Relaxed crystal structures

ZrTaN (P4/nmm), relaxed in r2SCAN+rVV10:
{"group": "P4/nmm", "origin": 2, "cell": {"a": 3.332, "c": 7.766}, "sites": [["Zr", "2c", 0.25, 0.25, 0.1449], ["Ta", "2c", 0.25, 0.25, 0.5878], ["N", "2c", 0.25, 0.25, 0.8595]]}

TiTaN (P3m1), relaxed in r2SCAN+rVV10:
{"group": "P3m1", "cell": {"a": 3.019, "c": 4.827}, "sites": [["Ti", "1a", 0, 0, 0], ["Ta", "1b", "1/3", "2/3", 0.4917], ["N", "1c", "2/3", "1/3", 0.7602]]}

TiTaN (P4/nmm), relaxed in r2SCAN+rVV10:
{"group": "P4/nmm", "origin": 2, "cell": {"a": 2.947, "c": 8.683}, "sites": [["Ti", "2c", 0.25, 0.25, 0.114], ["Ta", "2c", 0.25, 0.25, 0.6296], ["N", "2c", 0.25, 0.25, 0.8734]]}

ZrTaN (P4/nmm), no spin, relaxed in r2SCAN+rVV10:
{"group": "P4/nmm", "origin": 2, "cell": {"a": 3.332, "c": 7.766}, "sites": [["Zr", "2c", 0.25, 0.25, 0.1449], ["Ta", "2c", 0.25, 0.25, 0.5878], ["N", "2c", 0.25, 0.25, 0.8595]]}

Ta2N (P-31m), relaxed in r2SCAN+rVV10:
{"group": "P-31m", "cell": {"a": 5.281, "c": 4.92}, "sites": [["Ta", "6k", 0.3332, 0, 0.2465], ["N", "1a", 0, 0, 0], ["N", "2d", "1/3", "2/3", 0.5]]}

Sc4TaN5 (C2/m), relaxed in r2SCAN+rVV10:
{"group": "C2/m", "cell": {"a": 10.453, "b": 3.143, "c": 7.713, "beta": 119.69}, "sites": [["Ta", "2a", 0, 0, 0], ["Sc", "4i", 0.1968, 0, 0.8002], ["Sc", "4i", 0.3985, 0, 0.5966], ["N", "2c", 0, 0, 0.5], ["N", "4i", 0.1948, 0, 0.2906], ["N", "4i", 0.4042, 0, 0.0967]]}

TaN (Fm-3m), no spin, relaxed in r2SCAN+rVV10:
{"group": "Fm-3m", "cell": {"a": 4.388}, "sites": [["Ta", "4a", 0, 0, 0], ["N", "4b", 0.5, 0.5, 0.5]]}
